Relaxed structures: Fm-3m NaF(100) on R-3c Ga2O3(01-12)

5 cells of NaF(100) on 2 of Ga2O3(01-12), with [031] along [20-2-1]; the film is strained by +4.7% and −1.9% in the plane and −0.2% along its normal. The learned potential PET-MAD placed the film on the substrate, for up to three pairs of terminations. DFT then relaxed up to 6 Å on each side of the interface, with the rest of the substrate held and the rest of the film rigid, and the same atoms of each slab alone.

The interface (40 F, 40 Ga, 40 Na and 60 O atoms), relaxed in r2SCAN+rVV10:
180
Lattice="4.9855 5.3197 0 -4.9855 5.3197 0 0 0 50.4" pbc="T T F"
O 0.734 3.525 7.666
O -3.223 6.185 7.666
O 1.763 6.185 7.666
O 0.734 8.844 7.666
Ga 2.32 2.64 8.091
Ga -4.808 5.299 8.09
Ga 0.178 5.299 8.09
Ga 2.32 7.96 8.091
O -0.957 1.434 8.655
O -1.532 4.095 8.654
O 3.454 4.095 8.654
O -0.957 6.754 8.655
Ga -0.043 2.933 9.466
Ga -2.447 5.594 9.466
Ga 2.539 5.594 9.466
Ga -0.043 8.253 9.466
O 1.713 2.186 9.898
O -4.201 4.846 9.897
O 0.785 4.846 9.897
O 1.713 7.506 9.898
O -0.766 3.087 11.251
O -1.725 5.749 11.251
O 3.261 5.749 11.251
O -0.766 8.406 11.251
Ga 0.003 4.985 11.621
Ga -2.495 7.646 11.623
Ga 2.491 7.646 11.623
Ga 0.003 10.305 11.621
O 0.98 1.133 12.38
O -3.473 3.793 12.38
O 1.513 3.793 12.38
O 0.98 6.453 12.38
Ga 0 2.605 13.144
Ga -2.493 5.265 13.144
Ga 2.493 5.265 13.144
Ga 0 7.925 13.144
O -0.756 4.502 13.481
O -1.736 7.162 13.481
O 3.249 7.162 13.481
O -0.756 9.822 13.481
O 0.756 2.76 14.909
O -3.249 5.42 14.909
O 1.736 5.42 14.909
O 0.756 8.08 14.909
Ga 0 4.657 15.246
Ga -2.493 7.317 15.246
Ga 2.493 7.317 15.246
Ga 0 9.977 15.246
O -1.513 3.469 16.011
O -0.98 6.129 16.011
O 4.005 6.129 16.011
O -1.513 8.789 16.011
Ga 0 2.281 16.775
Ga -2.493 4.941 16.775
Ga 2.493 4.941 16.775
Ga 0 7.601 16.775
O 0.756 4.178 17.112
O -3.249 6.838 17.112
O 1.736 6.838 17.112
O 0.756 9.498 17.112
O -0.756 2.437 18.54
O -1.736 5.097 18.54
O 3.249 5.097 18.54
O -0.756 7.757 18.54
Ga 0 4.333 18.877
Ga -2.493 6.993 18.877
Ga 2.493 6.993 18.877
Ga 0 9.653 18.877
O 1.513 3.142 19.623
O -4.007 5.808 19.613
O 0.98 5.8 19.619
O 1.514 8.464 19.608
Ga -0.002 1.952 20.39
Ga -2.477 4.605 20.367
Ga 2.486 4.608 20.391
Ga -0.006 7.264 20.374
O -0.751 3.855 20.77
O -1.74 6.515 20.767
O 3.262 6.502 20.76
O -0.767 9.165 20.756
O 0.731 2.087 22.138
O -3.303 4.748 22.056
O 1.773 4.728 22.145
O 0.808 7.391 22.071
Ga 2.541 6.615 22.543
Ga -2.528 6.69 22.535
Ga -0.067 9.354 22.521
Ga 0.052 3.975 22.558
O -0.973 5.44 23.332
O -1.504 8.102 23.343
O -1.515 2.806 23.364
O 3.997 5.477 23.394
Ga -2.632 4.291 23.784
Ga 0.129 6.961 23.8
Ga 0.072 1.674 24.084
Ga 2.444 4.313 24.104
O -3.279 6.045 24.297
O 1.703 6.121 24.338
O 0.745 8.766 24.287
O 0.809 3.431 24.361
F 3.185 4.12 25.946
F -0.509 1.628 25.994
Na -4.405 4.935 26.236
Na 2.321 6.285 26.53
Na 1.358 2.927 26.608
Na -1.546 4.221 26.837
Na -0.518 7.247 26.835
F 0.409 5.165 26.948
F -2.508 6.244 26.975
F 1.528 8.347 26.964
F 1.423 3.014 29.012
F 2.482 6.191 29.031
Na -0.539 1.913 29.1
F -1.507 4.026 29.114
Na 3.404 4.095 29.101
F -4.6 5.14 29.064
Na 0.456 5.168 29.106
Na -2.576 6.186 29.112
F -0.58 7.339 29.107
Na 1.447 8.355 29.119
Na 1.433 3.015 31.349
F -0.549 1.944 31.367
Na -1.544 4.075 31.372
F 3.416 4.083 31.367
Na -4.552 5.134 31.36
F 0.448 5.152 31.368
F -2.558 6.203 31.37
Na 2.439 6.214 31.356
Na -0.563 7.279 31.369
F 1.441 8.334 31.379
Na -0.557 1.952 33.644
F 1.437 3.016 33.644
F -1.555 4.08 33.644
Na 3.431 4.08 33.644
F -4.546 5.144 33.644
Na 0.44 5.144 33.644
Na -2.552 6.207 33.644
F 2.434 6.207 33.644
F -0.558 7.271 33.644
Na 1.437 8.335 33.644
F -0.557 1.952 35.912
Na 1.437 3.016 35.912
Na -1.555 4.08 35.912
F 3.431 4.08 35.912
Na -4.546 5.144 35.912
F 0.44 5.144 35.912
F -2.552 6.207 35.912
Na 2.434 6.207 35.912
Na -0.558 7.271 35.912
F 1.437 8.335 35.912
Na -0.557 1.952 38.179
F 1.437 3.016 38.179
F -1.555 4.08 38.179
Na 3.431 4.08 38.179
F -4.546 5.144 38.179
Na 0.44 5.144 38.179
Na -2.552 6.207 38.179
F 2.434 6.207 38.179
F -0.558 7.271 38.179
Na 1.437 8.335 38.179
F -0.551 1.955 40.457
Na 1.442 3.019 40.462
Na -1.55 4.083 40.462
F 3.437 4.083 40.457
Na -4.541 5.147 40.462
F 0.446 5.147 40.457
F -2.545 6.211 40.457
Na 2.439 6.211 40.462
Na -0.553 7.275 40.462
F 1.443 8.338 40.457
Na -0.559 1.95 42.727
Na 3.43 4.078 42.727
Na 0.438 5.142 42.727
Na -2.553 6.206 42.727
Na 1.435 8.334 42.727
F 1.437 3.015 42.759
F -1.555 4.079 42.759
F -4.546 5.143 42.759
F 2.434 6.207 42.759
F -0.558 7.271 42.759

The strained slab of Fm-3m NaF(100) alone (40 F and 40 Na atoms), relaxed in r2SCAN+rVV10:
80
Lattice="4.9855 5.3197 0 -4.9855 5.3197 0 0 0 30.24" pbc="T T F"
F -0.559 1.947 7.135
F 3.429 4.077 7.132
F 0.438 5.141 7.13
F -2.555 6.206 7.133
F 1.435 8.336 7.133
Na 1.434 3.013 7.165
Na -1.556 4.073 7.164
Na -4.547 5.137 7.165
Na 2.432 6.203 7.164
Na -0.563 7.27 7.164
Na -0.56 1.95 9.435
F 1.435 3.015 9.437
F -1.555 4.078 9.439
Na 3.429 4.077 9.432
F -4.547 5.142 9.439
Na 0.437 5.14 9.431
Na -2.553 6.205 9.434
F 2.432 6.205 9.437
F -0.559 7.27 9.437
Na 1.435 8.333 9.432
F -0.558 1.951 11.717
Na 1.437 3.013 11.717
Na -1.556 4.081 11.718
F 3.431 4.079 11.716
Na -4.551 5.142 11.718
F 0.44 5.146 11.716
F -2.55 6.209 11.717
Na 2.432 6.21 11.715
Na -0.555 7.27 11.717
F 1.437 8.335 11.716
Na -0.556 1.953 13.995
F 1.438 3.017 13.995
F -1.553 4.081 13.995
Na 3.433 4.081 13.995
F -4.544 5.145 13.995
Na 0.441 5.145 13.995
Na -2.55 6.208 13.995
F 2.436 6.208 13.995
F -0.556 7.272 13.995
Na 1.438 8.336 13.995
F -0.556 1.953 16.263
Na 1.438 3.017 16.263
Na -1.553 4.081 16.263
F 3.433 4.081 16.263
Na -4.544 5.145 16.263
F 0.441 5.145 16.263
F -2.55 6.208 16.263
Na 2.436 6.208 16.263
Na -0.556 7.272 16.263
F 1.438 8.336 16.263
Na -0.556 1.953 18.53
F 1.438 3.017 18.53
F -1.553 4.081 18.53
Na 3.433 4.081 18.53
F -4.544 5.145 18.53
Na 0.441 5.145 18.53
Na -2.55 6.208 18.53
F 2.436 6.208 18.53
F -0.556 7.272 18.53
Na 1.438 8.336 18.53
F -0.549 1.956 20.808
Na 1.443 3.02 20.813
Na -1.548 4.084 20.813
F 3.439 4.084 20.808
Na -4.539 5.148 20.813
F 0.448 5.148 20.808
F -2.544 6.212 20.808
Na 2.44 6.212 20.813
Na -0.551 7.276 20.813
F 1.445 8.34 20.808
Na -0.557 1.952 23.078
F 1.438 3.016 23.11
F -1.553 4.08 23.11
Na 3.431 4.079 23.078
F -4.544 5.144 23.11
Na 0.44 5.143 23.078
Na -2.551 6.207 23.078
F 2.435 6.208 23.11
F -0.556 7.272 23.11
Na 1.437 8.335 23.078
